Relaxed surfaces of MgZnSn2As4 (I-4)

Miller indices refer to the conventional cell with roughly a = 5.9 Å, c = 11.8 Å. A slab's termination, or an adsorbate's site, needn't be the most stable one. Unless it was free, the lattice is the bulk crystal's, which may come from another functional.

A (110) slab (12 As, 3 Mg, 6 Sn and 3 Zn atoms), relaxed in r2SCAN with the first 8 atoms held:
24
Lattice="7.2935 0 0 -2.4192 6.8805 0 0 0 24.9615" pbc="T T F"
As 2.412 6.056 11.376
Mg 0 0 11.466
Sn 2.437 3.44 11.466
As -0.039 2.597 11.555
Sn 3.647 0 13.574
As 3.74 2.627 13.586
Zn -1.21 3.44 13.574
As -1.22 5.921 13.562
As 2.211 6.21 7.003
As -0.187 2.687 7.08
Sn 6.883 0.182 7.683
Mg 2.151 3.72 7.651
As 3.642 2.47 9.347
As -1.063 6.102 9.32
Zn 1.347 6.849 9.252
Sn -1.218 3.468 9.354
As 0.073 2.632 15.559
Sn 0.002 0.015 15.704
As 2.407 6.004 15.749
Mg 2.565 3.391 15.838
Zn 3.381 0.344 17.283
Sn 5.739 3.616 17.32
As -1.214 6.155 17.922
As 3.591 2.601 18.158

A (100) slab (16 As, 4 Mg, 8 Sn and 4 Zn atoms), relaxed in r2SCAN:
32
Lattice="5.9624 0 0 0 11.9029 0 0 0 26.3544" pbc="T T F"
As 3.882 0.824 7.398
As 2.429 10.989 7.834
Sn 5.68 6.423 8.315
Mg 0.003 11.782 8.663
Sn 3.438 8.667 8.838
Zn 3.259 2.624 8.99
As 4.429 4.514 9.934
As 1.332 7.619 10.114
As 1.45 1.512 10.184
As 4.707 10.349 10.448
Mg 2.895 6.026 11.503
Sn 5.845 3.055 11.663
Sn 3.024 11.897 11.722
Zn 0.166 8.937 11.85
As 1.506 4.501 13.105
As 4.534 7.498 13.059
As 1.475 10.452 13.25
As 4.41 1.547 13.296
Zn 2.816 2.986 14.504
Sn 5.92 5.946 14.633
Sn 3.099 9.006 14.692
Mg 0.086 0.074 14.852
As 4.237 4.398 15.906
As 1.649 1.668 16.24
As 1.532 7.464 16.17
As 4.515 10.466 16.42
Zn 5.685 8.576 17.364
Sn 5.506 2.716 17.516
Mg 2.978 5.831 17.691
Sn 3.264 0.472 18.04
As 0.552 5.038 18.521
As 5.062 6.775 18.957

A (211) slab (16 As, 4 Mg, 8 Sn and 4 Zn atoms), relaxed in r2SCAN with the first 12 atoms held:
32
Lattice="7.2935 0 0 -0.0179 11.1487 0 0 0 24.4512" pbc="T T F"
Zn 6.066 5.572 10.412
As 3.722 6.33 10.709
Mg 4.856 1.59 11.063
As 2.394 2.32 11.457
Sn 3.629 8.757 11.713
As 1.181 9.641 12.087
Sn 2.419 4.775 12.364
As 7.236 5.59 12.6
Zn 1.21 0.793 13.014
As 6.159 1.551 13.311
Mg 7.276 7.96 13.665
As 4.813 8.689 14.059
Sn 5.08 4.189 7.187
As 2.464 3.895 7.258
As 1.04 0.037 7.901
As 6.978 7.041 8.638
Mg 1.997 5.98 8.716
Zn 3.145 10.643 8.663
Sn 1.223 2.47 9.076
As 6.028 3.246 9.466
Sn 0.094 9.37 9.645
As 4.942 10.338 10.112
Sn 6.061 3.912 14.416
As 3.548 4.931 14.764
Sn 4.961 0.018 14.966
As 2.54 0.911 15.158
Zn 3.098 7.372 15.158
Mg 1.927 3.265 15.971
As 0.994 7.857 16.206
Sn 0.992 10.374 16.296
As 6.786 3.148 16.913
As 6.304 0.742 17.199

A (001) slab (24 As, 6 Mg, 12 Sn and 6 Zn atoms), relaxed in r2SCAN with the first 28 atoms held:
48
Lattice="5.9624 0 0 0 11.9248 0 0 0 32.1743" pbc="T T F"
Sn 0 0 11.578
Mg 2.981 2.981 11.578
Sn 0 5.962 11.578
Mg 2.981 8.944 11.578
As 4.527 1.562 13.111
As 1.436 4.4 13.111
As 4.527 7.525 13.111
As 1.436 10.362 13.111
Sn 2.981 0 14.554
Zn 0 2.981 14.554
Sn 2.981 5.962 14.554
Zn 0 8.944 14.554
As 1.419 1.545 15.997
As 4.544 4.417 15.997
As 1.419 7.508 15.997
As 4.544 10.379 15.997
Mg 0 0 17.53
Sn 2.981 2.981 17.53
Mg 0 5.962 17.53
Sn 2.981 8.944 17.53
As 4.417 1.419 19.063
As 1.545 4.544 19.063
As 4.417 7.381 19.063
As 1.545 10.506 19.063
Zn 2.981 0 20.506
Sn 0 2.981 20.506
Zn 2.981 5.962 20.506
Sn 0 8.944 20.506
As 3.834 2.069 7.082
As 2.076 3.877 7.078
Sn 5.929 2.988 8.49
Sn 5.277 8.318 8.647
Zn 2.545 5.468 8.845
Zn 3.299 0.5 8.855
As 4.459 10.504 9.925
As 1.512 7.416 9.961
As 1.443 1.473 10.077
As 4.465 4.552 10.05
As 1.502 1.463 21.936
As 4.531 10.537 21.932
As 4.48 4.582 22.021
As 1.578 7.461 22.042
Sn 0.806 5.244 23.191
Mg 2.69 9.463 23.332
Mg 3.27 2.663 23.366
Sn 0.011 0.059 23.627
As 3.903 0.886 25.153
As 2.066 11.166 25.172

A (102) slab (20 As, 5 Mg, 10 Sn and 5 Zn atoms), relaxed in r2SCAN with the first 8 atoms held:
40
Lattice="5.9624 0 0 0 16.8487 0 0 0 22.8975" pbc="T T F"
Sn 2.981 2.087 11.443
As 1.419 4.2 11.372
Sn 2.981 6.299 11.443
As 1.545 8.488 11.424
Zn 2.981 10.511 11.443
As 1.562 12.547 11.45
Mg 2.981 14.723 11.443
As 1.436 16.81 11.525
As 1.47 8.41 6.933
As 1.155 4.262 6.976
As 1.335 16.737 7.004
As 1.37 12.677 7.075
Mg 2.528 2.106 7.585
Sn 2.59 6.177 7.705
Zn 2.548 14.78 7.702
Sn 2.649 10.536 7.759
Sn 0.06 0.008 9.226
Mg 0.071 8.355 9.247
As 4.525 2.174 9.279
Zn 0.107 4.126 9.256
As 4.592 6.179 9.348
Sn 5.956 12.683 9.329
As 4.406 14.769 9.284
As 4.526 10.477 9.488
As 4.587 2.044 13.547
As 4.395 10.474 13.488
As 4.612 14.821 13.5
Zn 0.05 0.028 13.579
As 4.43 6.272 13.631
Sn 0.053 8.383 13.639
Sn 0.001 12.55 13.576
Mg 0.106 4.232 13.683
Sn 2.633 14.768 15.127
Sn 2.599 2.194 15.196
Zn 2.519 6.345 15.186
Mg 2.569 10.376 15.325
As 1.295 0.014 15.81
As 1.326 12.664 15.85
As 1.228 8.266 15.919
As 1.453 4.271 15.978

A (101) slab (24 As, 6 Mg, 12 Sn and 6 Zn atoms), relaxed in r2SCAN with the first 22 atoms held:
48
Lattice="7.2935 0 0 -2.4192 10.8831 0 0 0 30.3129" pbc="T T F"
As 3.554 3.23 11.853
As -1.303 8.671 11.853
Zn 1.21 2.725 12.491
Zn 3.647 8.166 12.491
As 0.039 4.822 13.113
As 2.476 10.264 13.113
Sn 4.856 4.358 13.824
Sn 0 9.8 13.824
As 1.22 1.165 14.421
As 3.657 6.607 14.421
Sn 6.066 0.55 15.156
Sn 1.21 5.991 15.156
As 4.882 2.773 15.907
As 0.025 8.215 15.907
Mg 2.419 2.183 16.489
Mg 4.856 7.625 16.489
As 1.117 4.321 17.184
As 3.554 9.763 17.184
Zn 6.066 3.816 17.822
Zn 1.21 9.258 17.822
As 2.458 0.472 18.444
As 4.896 5.914 18.444
As 2.463 4.099 7.688
As 5.387 8.176 8.009
Sn 2.538 8.31 8.115
Zn 3.207 1.938 8.235
Sn -0.098 3.424 8.229
As 5.857 5.958 9.046
As 1.407 10.74 9.13
Sn -1.128 10.207 9.745
Sn 3.516 5.059 9.922
As 0.145 1.717 10.416
As 2.37 7.28 10.587
Mg 4.988 1.11 11.125
Mg -0.02 6.56 11.151
Sn 7.283 -0.001 19.122
Sn 2.44 5.45 19.162
As 6.143 2.25 19.797
As 1.12 7.643 19.846
Sn 3.649 1.663 20.527
Sn -1.354 6.85 20.596
As 4.797 9.197 21.196
As 2.753 4.042 21.398
Mg -0.112 3.795 21.615
Mg 2.238 9.163 21.622
Zn -0.702 10.288 22.204
As 5.039 5.156 22.422
As 3.705 0.355 22.829

A (121) slab (16 As, 4 Mg, 8 Sn and 4 Zn atoms), relaxed in r2SCAN with the first 12 atoms held:
32
Lattice="7.2935 0 0 0.0179 11.1487 0 0 0 24.4793" pbc="T T F"
As 5.991 1.545 10.496
Zn 3.647 0.797 10.814
As 4.9 5.576 11.236
Mg 2.437 4.779 11.465
As 3.675 9.654 11.764
Sn 1.228 8.761 12.115
As 2.476 2.342 12.364
Sn 7.293 1.594 12.766
As 1.135 6.325 13.098
Zn 6.084 5.576 13.416
As 0.043 10.355 13.838
Mg 4.874 9.558 14.067
As 4.59 4.842 7.306
As 3.869 7.198 7.702
Sn 2.681 3.216 8.13
As 2.898 0.73 8.347
Zn 1.658 7.135 8.708
Mg 0.545 0.196 9.243
As 1.045 4.851 9.174
Sn 5.922 4.003 9.52
As 0.125 8.775 9.689
Sn 4.883 7.896 10.086
As 5.955 3.251 14.287
Sn 3.543 2.225 14.805
As 4.975 7.073 14.987
Sn 2.452 6.441 15.408
Zn 1.758 10.009 15.641
As 3.848 11.093 15.978
Mg 0.355 3.537 16.095
As 2.738 4.052 16.586
As 1.301 8.082 17.092
Sn 5.933 8.173 17.19

A (103) slab (32 As, 8 Mg, 16 Sn and 8 Zn atoms), relaxed in r2SCAN with the first 22 atoms held:
64
Lattice="5.9624 0 0 0 21.4855 0 0 0 27.5325" pbc="T T F"
Zn 2.981 8.243 11.77
Zn 0 18.985 11.77
As 1.562 10.237 12.175
As 4.544 20.98 12.175
Mg 0 1.63 12.595
Mg 2.981 12.373 12.595
As 4.417 3.661 13.086
As 1.436 14.404 13.086
Sn 0 5.761 13.421
Sn 2.981 16.504 13.421
As 4.4 7.847 13.766
As 1.419 18.589 13.766
Sn 0 9.891 14.247
Sn 2.981 20.634 14.247
As 1.545 1.298 14.658
As 4.527 12.041 14.658
Zn 2.981 3.279 15.073
Zn 0 14.022 15.073
As 1.562 5.273 15.479
As 4.544 16.016 15.479
Mg 2.981 7.409 15.899
Mg 0 18.152 15.899
As 2.222 6.41 7.498
As 4.282 0.271 7.895
As 1.455 11.073 7.92
Sn 2.733 8.816 8.299
As 3.935 4.917 8.417
Sn 5.174 19.274 8.392
As 1.334 15.112 8.565
Zn 2.591 13.056 8.9
Zn 5.932 1.512 8.966
Mg 0.041 6.416 9.108
Mg 2.802 17.024 9.428
As 1.449 19.3 9.724
As 4.67 8.554 9.93
Sn 0.022 10.785 10.117
Sn 2.928 21.441 10.148
As 4.433 12.843 10.483
As 1.541 2.148 10.572
Sn 0.116 14.877 10.833
Sn 3.092 4.364 10.856
As 1.437 6.303 11.338
As 4.553 16.99 11.343
As 4.418 20.193 16.325
As 1.435 9.459 16.412
Sn 5.932 0.782 16.694
Sn 3.043 11.541 16.814
As 1.438 13.63 17.091
As 4.334 2.849 17.158
Sn 0.02 4.969 17.584
Sn 3.032 15.638 17.581
As 1.827 17.937 17.828
As 4.485 7.096 18.017
Zn 5.543 9.377 18.028
Zn 3.125 20.012 18.378
Mg 5.576 13.286 18.891
As 1.165 21.464 18.942
Mg 2.396 2.416 18.981
As 4.203 11.081 19.079
Sn 5.77 17.752 19.387
As 1.31 4.581 19.835
As 4.433 15.542 19.828
As 5.216 20.218 20.048
Sn 3.531 5.961 20.264

A (116) slab (24 As, 6 Mg, 12 Sn and 6 Zn atoms), relaxed in r2SCAN with the first 16 atoms held:
48
Lattice="8.4321 0 0 0 13.9784 0 0 0 23.7898" pbc="T T F"
Mg 0 6.349 10.75
Sn 4.216 6.349 10.75
Zn 2.108 13.338 10.75
Sn 6.324 13.338 10.75
As 6.312 1.962 11.12
As 2.12 1.8 11.196
As 4.306 8.92 11.235
As 8.343 8.898 11.245
Sn 0 2.534 12.545
Mg 4.216 2.534 12.545
Sn 2.108 9.523 12.545
Zn 6.324 9.523 12.545
As 2.096 12.126 12.915
As 0.089 5.105 13.03
As 4.127 5.083 13.04
As 6.336 11.964 12.991
As 8.382 2.946 7.319
As 2.09 9.698 7.307
As 4.224 2.834 7.463
Sn 5.347 7.273 7.504
As 6.339 9.62 7.45
Sn 5.117 0.473 7.582
Mg 8.019 0.48 7.681
Zn 2.511 7.471 7.855
Sn 2.016 3.084 8.839
Zn 6.413 3.184 8.816
Mg 4.149 10.238 8.846
Sn 0.051 10.048 8.86
As 6.337 5.632 9.382
As 2.081 5.694 9.401
As 4.116 12.827 9.416
As 0.103 12.656 9.459
Zn 2.129 5.5 14.367
Sn 6.275 5.679 14.396
Sn 4.146 12.485 14.414
Mg 0.058 12.677 14.436
As 2.209 7.955 14.744
As 4.397 1.113 14.793
As 6.355 8.364 14.814
As 8.367 1.368 14.975
Sn 2.312 2.308 15.697
Zn 6.251 2.432 15.695
Sn 0.21 9.232 15.705
Mg 4.134 9.239 15.868
As 3.02 4.591 16.613
As 5.511 4.511 16.684
As 0.926 11.477 16.74
As 3.365 11.521 16.8

A (101) slab (24 As, 6 Mg, 12 Sn and 6 Zn atoms), relaxed in r2SCAN with the first 24 atoms held:
48
Lattice="7.2935 0 0 -2.4192 10.8831 0 0 0 30.9504" pbc="T T F"
Mg 4.856 1.092 11.796
Mg 0 6.533 11.796
As 3.554 3.23 12.491
As -1.303 8.671 12.491
Zn 1.21 2.725 13.129
Zn 3.647 8.166 13.129
As 0.039 4.822 13.751
As 2.476 10.264 13.751
Sn 4.856 4.358 14.461
Sn 0 9.8 14.461
As 1.22 1.165 15.058
As 3.657 6.607 15.058
Sn 6.066 0.55 15.794
Sn 1.21 5.991 15.794
As 4.882 2.773 16.545
As 0.025 8.215 16.545
Mg 2.419 2.183 17.127
Mg 4.856 7.625 17.127
As 1.117 4.321 17.822
As 3.554 9.763 17.822
Zn 6.066 3.816 18.459
Zn 1.21 9.258 18.459
As 2.458 0.472 19.082
As 4.896 5.914 19.082
As 1.474 6.89 7.46
As 2.237 4.654 8.178
Zn -0.752 7.365 8.335
As 5.066 9.288 8.264
Sn 2.631 8.636 9.159
As 3.819 0.063 9.542
Sn 0.271 3.571 9.546
As 5.911 5.487 9.755
Sn -0.974 10.263 10.366
Sn 3.487 5.001 10.571
As 0.12 1.587 11.176
As 2.439 7.216 11.328
Sn 0.016 0.006 19.808
Sn 2.431 5.406 19.797
As 6.029 2.238 20.365
As 1.134 7.648 20.414
Sn -1.363 7.147 21.194
Sn 3.716 1.241 21.276
As 2.427 3.587 21.821
Mg 2.413 9.363 21.83
As 4.979 9.469 22.019
Mg -0.149 3.751 22.135
Zn 4.18 4.74 22.83
As -1.15 5.76 23.431
